Relaxed surfaces of Zr3N4 (Cmmm)

Miller indices refer to the conventional cell with roughly a = 6.4 Å, b = 9.1 Å, c = 3.2 Å. A slab's termination, or an adsorbate's site, needn't be the most stable one. Unless it was free, the lattice is the bulk crystal's, which may come from another functional.

A (010) slab (16 N and 12 Zr atoms), relaxed in RPBE:
28
Lattice="3.2873 0 0 0 13.1683 0 0 0 23.9305" pbc="T T F"
Zr 0 0 7.273
N 1.644 1.418 7.459
N 1.644 11.751 7.459
N 0 0 9.432
Zr 1.644 1.665 9.433
Zr 1.644 11.503 9.433
N 0 6.584 9.709
N 0 3.39 9.753
N 0 9.778 9.753
Zr 1.644 5.01 9.971
Zr 1.644 8.158 9.971
N 1.644 1.759 11.965
Zr 0 2.984 11.965
N 1.644 4.74 11.965
N 1.644 8.428 11.965
Zr 0 10.184 11.965
N 1.644 11.41 11.965
Zr 1.644 5.01 13.959
Zr 1.644 8.158 13.959
N 0 3.39 14.177
N 0 6.584 14.221
N 0 9.778 14.177
N 0 0 14.499
Zr 1.644 1.665 14.498
Zr 1.644 11.503 14.498
N 1.644 1.418 16.471
N 1.644 11.751 16.471
Zr 0 0 16.658
